Relaxed point defects in YSc3O6 (Ia-3)

Each is one defect in a periodic cell, named by the atoms that it adds and removes. Nearby atoms may have rearranged, and its site needn't be the most stable one. Unless it was free, the lattice is the bulk crystal's, which may come from another functional.

Cr in place of one Sc atom (CrO48Sc23Y8, charge +3), loosely relaxed in r2SCAN:
80
Lattice="0 0 -10.0318 0 10.0318 0 10.0318 0 0" pbc="T T T"
Y 5.031 9.994 -10.006
O 6.518 3.686 -8.986
O 1.464 6.414 -8.98
O 8.625 8.696 -8.99
O 3.979 8.491 -8.75
O 3.26 1.035 -8.716
O 9.009 1.47 -8.724
O 1.01 3.581 -8.725
O 6.055 6.482 -8.736
O 3.692 3.89 -8.552
O 6.302 1.028 -8.526
O 8.713 6.038 -8.535
O 1.443 9.133 -8.391
Sc 9.972 7.453 -7.784
Sc 5.082 2.539 -7.744
Cr 2.608 0.003 -7.524
Sc 2.209 5.015 -7.525
Sc 7.227 5.016 -7.526
Sc 7.844 10.031 -7.525
Sc 9.969 2.577 -7.264
Sc 5.08 7.491 -7.31
O 1.439 0.9 -6.658
O 8.71 3.992 -6.513
O 3.69 6.142 -6.498
O 6.3 9.001 -6.526
O 3.972 1.536 -6.308
O 6.053 3.548 -6.316
O 1.009 6.447 -6.323
O 9.008 8.559 -6.324
O 3.26 8.995 -6.34
O 8.625 1.332 -6.058
O 1.464 3.616 -6.07
O 6.518 6.344 -6.066
Y 5.029 0.039 -5.046
Sc 7.535 2.809 -5.002
Y 10.022 4.975 -4.999
Y 5.044 5.064 -5.006
Sc 2.436 7.16 -4.969
Sc 7.519 7.819 -5.016
Y 10.007 10.02 -4.958
Sc 2.574 2.256 -4.948
O 6.503 1.304 -4.025
O 3.55 3.725 -3.991
O 8.555 6.333 -3.994
O 1.54 8.721 -4.026
O 1.046 1.489 -3.714
O 9.004 3.505 -3.69
O 3.977 6.532 -3.703
O 6.034 8.565 -3.707
O 3.72 1.026 -3.529
O 6.342 3.987 -3.534
O 1.336 6.041 -3.547
O 8.725 9.009 -3.518
Sc 5.04 2.503 -2.804
Sc 10.019 7.514 -2.801
Sc 2.239 -0.001 -2.51
Sc 2.834 5.015 -2.509
Sc 7.825 5.014 -2.51
Sc 7.204 10.031 -2.509
Sc 10.019 2.516 -2.216
Sc 5.04 7.525 -2.216
O 8.725 1.02 -1.5
O 1.335 3.99 -1.473
O 6.343 6.043 -1.487
O 3.72 9.003 -1.489
O 6.035 1.469 -1.312
O 3.977 3.498 -1.316
O 9.004 6.523 -1.327
O 1.046 8.543 -1.303
O 1.542 1.309 -0.992
O 8.555 3.698 -1.024
O 3.551 6.304 -1.028
O 6.504 8.726 -0.994
Y 10.006 0.012 -0.058
Sc 2.575 7.773 -0.071
Sc 7.522 2.21 -0.003
Sc 2.436 2.872 -0.05
Y 5.045 4.966 -0.014
Y 10.024 5.052 -0.017
Sc 7.535 7.221 -0.017

Cr in place of one Sc atom (CrO48Sc23Y8, charge +2, atomic moments summing to 0.9 μB), loosely relaxed in r2SCAN:
80
Lattice="0 0 -10.0318 0 10.0318 0 10.0318 0 0" pbc="T T T"
Y 5.01 10.019 -10.013
O 6.516 3.692 -8.991
O 1.475 6.384 -8.988
O 8.608 8.71 -9.001
O 3.267 1.095 -8.779
O 9.001 1.484 -8.712
O 1.011 3.561 -8.72
O 6.048 6.493 -8.73
O 3.994 8.534 -8.722
O 6.304 1.03 -8.534
O 3.694 3.909 -8.548
O 8.718 6.052 -8.533
O 1.445 9.112 -8.433
Sc 5.067 2.53 -7.758
Sc 10.011 7.497 -7.807
Cr 2.702 0.003 -7.523
Sc 2.205 5.015 -7.525
Sc 7.236 5.015 -7.526
Sc 7.836 10.031 -7.525
Sc 5.065 7.499 -7.294
Sc 10.009 2.534 -7.243
O 1.442 0.92 -6.615
O 8.716 3.978 -6.515
O 3.692 6.12 -6.502
O 6.303 9 -6.519
O 3.989 1.49 -6.334
O 6.046 3.536 -6.32
O 1.01 6.468 -6.33
O 9 8.546 -6.337
O 3.266 8.935 -6.274
O 1.475 3.647 -6.062
O 6.516 6.337 -6.06
O 8.608 1.318 -6.048
Y 5.011 0.012 -5.039
Sc 2.549 2.22 -4.994
Sc 7.535 2.8 -5.006
Y 10.024 4.987 -5.007
Y 5.035 5.051 -5.008
Sc 2.446 7.181 -4.99
Sc 7.524 7.823 -5.014
Y 0.014 10.008 -5.013
O 6.491 1.301 -4.023
O 3.541 3.71 -3.999
O 8.553 6.336 -3.991
O 1.524 8.708 -4
O 1.033 1.486 -3.727
O 9.003 3.51 -3.693
O 3.979 6.533 -3.708
O 6.036 8.555 -3.7
O 3.704 1.018 -3.539
O 6.339 3.986 -3.533
O 1.334 6.041 -3.549
O 8.728 9.015 -3.536
Sc 5.025 2.502 -2.816
Sc 10.024 7.526 -2.802
Sc 2.219 0 -2.51
Sc 7.217 -0.001 -2.509
Sc 2.826 5.014 -2.51
Sc 7.826 5.015 -2.509
Sc 10.023 2.504 -2.216
Sc 5.024 7.527 -2.203
O 8.729 1.015 -1.481
O 1.334 3.99 -1.47
O 6.339 6.044 -1.488
O 3.703 9.012 -1.482
O 6.036 1.478 -1.318
O 3.979 3.497 -1.311
O 9.003 6.519 -1.325
O 1.034 8.547 -1.292
O 1.525 1.322 -1.02
O 8.553 3.695 -1.027
O 3.542 6.319 -1.021
O 6.491 8.729 -0.996
Y 0.015 0.024 -0.003
Sc 7.526 2.207 -0.004
Sc 2.446 2.848 -0.029
Y 5.036 4.98 -0.011
Y 10.024 5.041 -0.01
Sc 7.535 7.229 -0.013
Sc 2.552 7.811 -0.025

Cr in place of one Sc atom (CrO96Sc47Y16, charge +1, atomic moments summing to 1.8 μB), relaxed in r2SCAN:
160
Lattice="-10.0318 -10.0318 0 -10.0318 0 -10.0318 0 -10.0318 -10.0318" pbc="T T T"
Y -20.035 -20.039 -20.053
O -11.467 -11.352 -19.039
O -14.02 -13.564 -18.74
O -16.375 -16.125 -18.582
Sc -12.843 -15.046 -17.555
Sc -12.219 -10.032 -17.556
Sc -10.032 -7.516 -17.262
Sc -15.044 -12.541 -17.248
O -8.606 -9.1 -16.621
O -16.364 -14.04 -16.538
O -13.715 -11.053 -16.534
O -16.09 -18.611 -16.385
O -14.036 -16.542 -16.356
O -11.049 -11.522 -16.37
O -18.588 -16.408 -16.081
O -13.557 -13.727 -16.069
O -11.467 -8.711 -16.073
Y -10.004 -10.056 -15.058
Y -15.045 -10.034 -15.05
Sc -12.537 -17.256 -15.044
Y -15.036 -15.035 -15.034
Sc -17.556 -12.849 -15.049
Sc -12.535 -12.233 -15.045
Sc -7.499 -7.834 -15.04
Y -10.028 -5.023 -15.043
O -13.577 -18.754 -14.043
O -16.528 -16.371 -14.033
O -11.511 -13.726 -14.022
O -8.52 -11.356 -14.022
O -13.555 -8.711 -14.026
O -9.005 -8.545 -13.754
O -11.051 -16.541 -13.723
O -16.072 -13.559 -13.723
O -14.014 -11.515 -13.721
O -11.058 -6.506 -13.728
O -13.722 -16.078 -13.558
O -18.74 -14.029 -13.561
O -8.705 -14.024 -13.575
O -11.337 -11.044 -13.57
O -6.335 -9.013 -13.567
Sc -15.041 -17.561 -12.847
Sc -10.029 -12.537 -12.844
Sc -17.246 -15.048 -12.54
Sc -12.232 -15.048 -12.54
Sc -12.846 -10.028 -12.535
Sc -7.824 -10.03 -12.531
Sc -2.814 -10.037 -12.545
Sc -12.233 -5.016 -12.54
Sc -10.03 -17.559 -12.236
Sc -15.042 -12.534 -12.233
Sc -5.015 -12.541 -12.231
Sc -10.032 -7.524 -12.238
O -11.337 -19.051 -11.509
O -8.705 -16.072 -11.505
O -13.722 -14.018 -11.523
O -16.367 -11.051 -11.513
O -6.334 -11.053 -11.514
O -11.355 -9.006 -11.515
O -8.708 -6.035 -11.519
O -11.051 -13.555 -11.357
O -9.005 -11.514 -11.354
O -3.983 -8.549 -11.359
O -6.04 -6.505 -11.357
O -11.058 -3.526 -11.352
O -19.037 -11.518 -11.326
O -14.035 -8.544 -11.347
O -11.511 -16.37 -11.058
O -6.499 -13.731 -11.06
O -3.523 -11.353 -11.054
O -8.548 -8.706 -11.062
O -11.515 -6.337 -11.052
O -16.529 -13.724 -11.047
O -13.577 -11.342 -11.037
Sc -7.55 -17.248 -10.031
Y -15.036 -15.06 -10.046
Y -10.038 -15.035 -10.032
Sc -12.536 -12.839 -10.036
Sc -17.531 -12.229 -10.039
Sc -7.519 -12.233 -10.028
Y -15.064 -10.026 -10.016
Y -10.03 -10.029 -10.028
Y -5.013 -10.03 -10.03
Sc -12.542 -7.828 -10.03
Sc -2.503 -7.831 -10.036
Sc -7.524 -7.215 -10.031
Y -15.048 -5.022 -10.026
Y -10.028 -5.009 -10.037
Sc -12.536 -2.81 -10.03
O -8.537 -13.733 -9.007
O -11.518 -11.349 -9.01
O -6.498 -8.705 -9.01
O -13.563 -6.339 -8.998
O -3.525 -6.337 -9.011
O -8.556 -3.656 -8.999
O -16.68 -8.847 -8.859
O -9.019 -16.528 -8.718
O -14.036 -13.554 -8.724
O -16.089 -11.485 -8.695
O -6.032 -11.517 -8.708
O -11.062 -8.546 -8.707
O -1.017 -8.541 -8.71
O -9.005 -6.487 -8.709
O -11.359 -14.017 -8.548
O -8.707 -11.058 -8.546
O -13.748 -9.003 -8.54
O -3.683 -9.011 -8.546
O -6.332 -6.023 -8.541
O -11.345 -3.988 -8.535
O -8.606 -0.933 -8.459
Sc -10.029 -12.54 -7.829
Sc -15.04 -7.528 -7.792
Sc -5.012 -7.523 -7.832
Sc -10.032 -2.516 -7.818
Sc -7.828 -15.056 -7.524
Cr -17.305 -10.031 -7.523
Sc -12.238 -10.032 -7.524
Sc -7.213 -10.032 -7.524
Sc -7.828 -5.007 -7.524
Sc -2.811 -5.018 -7.525
Sc -5.008 -2.504 -7.257
Sc -10.03 -7.524 -7.219
O -13.749 -11.061 -6.509
O -8.707 -9.007 -6.503
O -11.359 -6.046 -6.5
O -1.313 -6.043 -6.513
O -6.343 -3.938 -6.497
O -9.005 -13.577 -6.339
O -11.062 -11.518 -6.341
O -6.033 -8.547 -6.34
O -3.988 -6.5 -6.34
O -9.019 -3.536 -6.33
O -6.648 -1.184 -6.19
O -3.531 -3.694 -6.051
O -6.498 -11.359 -6.038
O -11.519 -8.714 -6.038
O -8.537 -6.332 -6.041
Sc -12.542 -12.236 -5.019
Y -10.03 -10.035 -5.02
Sc -7.518 -7.831 -5.019
Sc -2.504 -7.221 -5.017
Y -10.038 -5.029 -5.016
Y -5.016 -5.01 -5.023
Sc -7.55 -2.816 -5.018
Y -5.032 -0.006 -5.032
O -8.547 -11.358 -3.986
O -6.499 -6.332 -3.988
O -1.484 -3.695 -3.997
O -9.005 -8.55 -3.695
O -6.044 -3.509 -3.712
O -4.004 -1.488 -3.702
O -11.355 -11.057 -3.532
O -6.333 -9.01 -3.534
O -3.694 -6.034 -3.536
Sc -10.032 -12.54 -2.81
Sc -5.015 -7.523 -2.818
Sc -7.824 -10.035 -2.517
Sc -7.216 -5.016 -2.509
O -3.694 -3.998 -1.481
O -6.044 -6.523 -1.304
O -8.52 -8.708 -1.027

Cr in place of one Sc atom (CrO96Sc47Y16, charge -1, atomic moments summing to 3.4 μB), relaxed in r2SCAN:
160
Lattice="-10.0318 -10.0318 0 -10.0318 0 -10.0318 0 -10.0318 -10.0318" pbc="T T T"
Y -20.04 -20.045 -20.039
O -11.516 -11.347 -19.043
O -14.019 -13.553 -18.743
O -16.369 -16.014 -18.576
Sc -12.85 -15.054 -17.558
Sc -12.231 -10.032 -17.556
Sc -10.019 -7.521 -17.256
Sc -15.046 -12.539 -17.248
O -8.722 -8.992 -16.551
O -16.371 -14.011 -16.523
O -13.728 -11.051 -16.532
O -16.098 -18.58 -16.408
O -14.026 -16.535 -16.376
O -11.064 -11.527 -16.372
O -18.574 -16.358 -16.071
O -13.565 -13.724 -16.071
O -11.513 -8.717 -16.068
Sc -12.546 -17.247 -15.054
Y -15.051 -15.055 -15.056
Y -10.005 -10.052 -15.074
Sc -7.52 -7.843 -15.084
Sc -17.551 -12.846 -15.041
Sc -12.54 -12.231 -15.045
Y -15.044 -10.031 -15.042
O -13.56 -18.737 -14.029
O -16.536 -16.373 -14.031
O -11.52 -13.728 -14.028
O -8.549 -11.369 -14.02
O -13.557 -8.713 -14.025
O -11.061 -16.536 -13.727
O -16.066 -13.563 -13.72
O -14.029 -11.519 -13.721
O -9.008 -8.558 -13.737
O -11.043 -6.5 -13.729
O -13.727 -16.067 -13.565
O -18.739 -14.023 -13.56
O -8.715 -14.034 -13.55
O -11.352 -11.054 -13.57
O -6.335 -9.012 -13.582
Sc -15.051 -17.561 -12.861
Sc -10.031 -12.542 -12.849
Sc -7.826 -10.035 -12.558
Sc -17.243 -15.048 -12.54
Sc -12.234 -15.047 -12.54
Sc -12.848 -10.037 -12.533
Sc -2.817 -10.027 -12.547
Sc -12.227 -5.016 -12.54
Sc -10.031 -17.554 -12.23
Sc -15.052 -12.535 -12.219
Sc -5.007 -12.532 -12.245
Sc -10.024 -7.532 -12.242
O -11.353 -19.041 -11.509
O -8.715 -16.062 -11.53
O -13.728 -14.029 -11.515
O -16.367 -11.052 -11.495
O -6.334 -11.05 -11.523
O -11.347 -9.012 -11.521
O -8.707 -6.042 -11.521
O -11.061 -13.56 -11.353
O -9.007 -11.52 -11.355
O -3.997 -8.544 -11.358
O -6.034 -6.5 -11.359
O -11.044 -3.533 -11.352
O -19.041 -11.506 -11.344
O -14.018 -8.562 -11.349
O -11.52 -16.368 -11.052
O -3.526 -11.351 -11.055
O -8.537 -8.713 -11.065
O -11.511 -6.342 -11.061
O -16.536 -13.723 -11.048
O -6.496 -13.716 -11.049
O -13.561 -11.358 -11.05
Sc -7.501 -17.23 -10.036
Y -10.027 -15.045 -10.038
Sc -12.546 -12.848 -10.025
Sc -17.556 -12.222 -9.998
Sc -7.521 -12.231 -10.038
Y -15.054 -10.042 -9.977
Y -10.025 -10.031 -10.04
Y -5.012 -10.033 -10.037
Sc -12.539 -7.836 -10.032
Sc -2.509 -7.833 -10.035
Sc -7.519 -7.218 -10.039
Y -10.031 -5.023 -10.029
Y -5.02 -5.009 -10.024
Sc -12.528 -2.81 -10.032
O -16.414 -8.582 -9.137
O -8.552 -13.715 -9.011
O -11.506 -11.355 -9.012
O -6.501 -8.715 -9.013
O -13.555 -6.334 -9.021
O -3.533 -6.339 -9.008
O -8.543 -3.708 -9.01
O -9.006 -16.518 -8.709
O -14.03 -13.557 -8.704
O -16.108 -11.506 -8.664
O -6.036 -11.516 -8.71
O -11.038 -8.546 -8.714
O -1.032 -8.537 -8.708
O -9.007 -6.513 -8.713
O -6.339 -6.052 -8.555
O -11.356 -3.998 -8.551
O -11.353 -14.027 -8.545
O -8.705 -11.049 -8.55
O -13.695 -9.008 -8.537
O -3.696 -9.012 -8.547
O -8.729 -1.048 -8.534
Sc -15.077 -7.536 -7.864
Sc -10.03 -12.537 -7.835
Sc -5.014 -7.525 -7.832
Sc -10.022 -2.514 -7.824
Sc -7.833 -15.037 -7.525
Cr -17.384 -10.043 -7.527
Sc -12.213 -10.032 -7.524
Sc -7.213 -10.032 -7.524
Sc -7.833 -5.027 -7.523
Sc -2.818 -5.01 -7.521
Sc -10.03 -7.527 -7.213
Sc -5.045 -2.495 -7.182
O -13.695 -11.057 -6.51
O -8.705 -9.015 -6.498
O -11.351 -6.036 -6.503
O -1.323 -6.035 -6.498
O -6.337 -4.048 -6.503
O -9.007 -13.551 -6.335
O -11.038 -11.517 -6.334
O -6.036 -8.548 -6.337
O -3.987 -6.511 -6.337
O -9.006 -3.545 -6.339
O -6.5 -11.349 -6.035
O -11.507 -8.708 -6.036
O -8.551 -6.349 -6.036
O -3.524 -3.698 -6.028
O -6.382 -1.447 -5.908
Y -15.053 -10.02 -5.07
Y -10.03 -15.042 -5.02
Sc -12.539 -12.228 -5.016
Y -10.026 -10.033 -5.008
Sc -7.521 -7.834 -5.009
Sc -2.496 -7.223 -5.016
Y -10.027 -5.019 -5.009
Y -5.007 -5.025 -5.012
Sc -7.501 -2.834 -5.011
O -8.537 -11.351 -3.983
O -6.495 -6.348 -3.999
O -1.48 -3.691 -3.988
O -9.007 -8.544 -3.692
O -6.025 -3.562 -3.673
O -3.986 -1.47 -3.699
O -11.347 -11.051 -3.526
O -6.334 -9.014 -3.524
O -3.684 -6.049 -3.526
Sc -10.025 -12.533 -2.807
Sc -5.007 -7.532 -2.803
Sc -7.826 -10.029 -2.489
Sc -7.207 -5.016 -2.508
O -3.685 -3.984 -1.491
O -6.025 -6.47 -1.343
O -8.549 -8.696 -1.028
Y -5.007 -5.007 -0.004

Cr in place of one Sc atom (CrO96Sc47Y16, atomic moments summing to 2.7 μB), relaxed in r2SCAN:
160
Lattice="-10.0318 -10.0318 0 -10.0318 0 -10.0318 0 -10.0318 -10.0318" pbc="T T T"
Y -20.012 -20.039 -20.025
O -11.474 -11.347 -19.043
O -14.016 -13.558 -18.742
O -16.367 -16.071 -18.578
Sc -12.844 -15.047 -17.558
Sc -12.213 -10.032 -17.556
Sc -9.999 -7.532 -17.251
Sc -15.041 -12.538 -17.248
O -8.627 -9.04 -16.58
O -16.366 -14.023 -16.533
O -13.715 -11.051 -16.534
O -16.07 -18.659 -16.428
O -14.05 -16.547 -16.368
O -11.045 -11.528 -16.376
O -18.568 -16.381 -16.074
O -13.558 -13.726 -16.07
O -11.474 -8.716 -16.068
Y -9.981 -10.056 -15.086
Sc -7.509 -7.854 -15.075
Sc -12.55 -17.26 -15.05
Y -20.055 -15.053 -15.048
Y -10.038 -15.055 -15.045
Y -15.044 -15.043 -15.043
Sc -17.554 -12.848 -15.046
Sc -12.531 -12.227 -15.048
Y -15.042 -10.032 -15.048
O -13.575 -18.756 -14.036
O -16.528 -16.377 -14.039
O -11.519 -13.725 -14.023
O -8.542 -11.367 -14.004
O -13.555 -8.71 -14.03
O -9.002 -8.548 -13.753
O -11.063 -16.542 -13.728
O -16.068 -13.56 -13.72
O -14.02 -11.517 -13.721
O -11.048 -6.501 -13.727
O -13.726 -16.075 -13.562
O -18.736 -14.026 -13.56
O -8.717 -14.033 -13.56
O -11.339 -11.043 -13.579
O -6.34 -9.013 -13.58
Sc -15.047 -17.563 -12.858
Sc -10.033 -12.538 -12.845
Sc -17.241 -15.048 -12.54
Sc -12.234 -15.048 -12.54
Sc -12.839 -10.031 -12.542
Sc -7.83 -10.034 -12.541
Sc -2.808 -10.034 -12.538
Sc -12.227 -5.016 -12.54
Sc -10.034 -17.558 -12.235
Sc -15.047 -12.533 -12.222
Sc -5.012 -12.543 -12.23
Sc -10.024 -7.526 -12.243
O -11.339 -19.053 -11.5
O -8.717 -16.063 -11.521
O -13.726 -14.021 -11.518
O -16.372 -11.051 -11.5
O -6.333 -11.051 -11.518
O -11.349 -9.007 -11.518
O -8.704 -6.037 -11.52
O -11.063 -13.553 -11.351
O -14.022 -8.536 -11.355
O -3.988 -8.547 -11.359
O -6.036 -6.503 -11.36
O -11.048 -3.53 -11.353
O -19.034 -11.516 -11.326
O -9.01 -11.516 -11.347
O -11.519 -16.371 -11.057
O -6.498 -13.725 -11.054
O -8.544 -8.708 -11.064
O -11.507 -6.336 -11.055
O -16.529 -13.718 -11.041
O -3.524 -11.354 -11.05
O -13.575 -11.34 -11.044
Sc -7.532 -17.245 -10.026
Y -15.044 -15.053 -10.037
Y -10.038 -15.041 -10.035
Sc -12.55 -12.836 -10.029
Sc -17.541 -12.21 -10.004
Sc -7.522 -12.231 -10.031
Y -15.071 -10.002 -10.022
Y -10.028 -10.029 -10.029
Y -5.01 -10.032 -10.032
Sc -12.535 -7.826 -10.034
Sc -2.499 -7.837 -10.033
Sc -7.522 -7.216 -10.035
Y -15.041 -5.015 -10.033
Y -10.023 -5.011 -10.032
Sc -12.522 -2.808 -10.027
O -8.548 -13.723 -9.01
O -11.518 -11.348 -9.009
O -16.615 -8.726 -8.988
O -6.497 -8.71 -9.012
O -13.559 -6.336 -9.01
O -3.526 -6.338 -9.011
O -8.536 -3.683 -9.005
O -9.014 -16.52 -8.711
O -14.05 -13.549 -8.712
O -6.034 -11.517 -8.71
O -16.069 -11.436 -8.652
O -11.057 -8.546 -8.708
O -1.014 -8.535 -8.703
O -9.008 -6.502 -8.71
O -13.731 -9.001 -8.552
O -11.363 -14.018 -8.547
O -8.707 -11.053 -8.544
O -3.683 -9.013 -8.546
O -6.334 -6.041 -8.547
O -11.341 -3.989 -8.54
O -8.626 -0.994 -8.498
Sc -10.033 -12.538 -7.832
Sc -15.06 -7.534 -7.833
Sc -5.009 -7.526 -7.832
Sc -9.999 -2.501 -7.828
Sc -7.828 -15.044 -7.526
Cr -17.207 -10.032 -7.523
Sc -12.241 -10.031 -7.524
Sc -7.212 -10.032 -7.524
Sc -7.828 -5.021 -7.522
Sc -2.812 -5.018 -7.522
Sc -10.033 -7.526 -7.215
Sc -5.028 -2.498 -7.215
O -13.732 -11.063 -6.498
O -8.707 -9.011 -6.504
O -11.363 -6.046 -6.501
O -1.309 -6.043 -6.507
O -6.335 -3.992 -6.502
O -9.008 -13.563 -6.338
O -11.057 -11.517 -6.34
O -6.034 -8.546 -6.339
O -3.984 -6.507 -6.337
O -9.014 -3.545 -6.338
O -6.584 -1.305 -6.06
O -6.497 -11.354 -6.036
O -11.518 -8.715 -6.038
O -8.548 -6.341 -6.037
O -3.528 -3.696 -6.039
Sc -12.535 -12.238 -5.015
Y -10.029 -10.035 -5.019
Sc -7.522 -7.833 -5.016
Sc -2.49 -7.224 -5.021
Y -5.009 -5.016 -5.016
Sc -7.533 -2.819 -5.023
Y -5.039 -0.031 -5.027
O -8.544 -11.356 -3.985
O -6.498 -6.338 -3.994
O -1.476 -3.696 -3.993
O -9.01 -8.548 -3.7
O -6.036 -3.527 -3.698
O -3.991 -1.497 -3.694
O -11.349 -11.057 -3.53
O -6.333 -9.012 -3.53
O -3.686 -6.039 -3.533
Sc -10.024 -12.537 -2.805
Sc -5.011 -7.521 -2.818
Sc -7.83 -10.031 -2.507
Sc -7.218 -5.016 -2.508
O -3.686 -3.994 -1.484
O -6.036 -6.504 -1.319
O -8.543 -8.697 -1.045
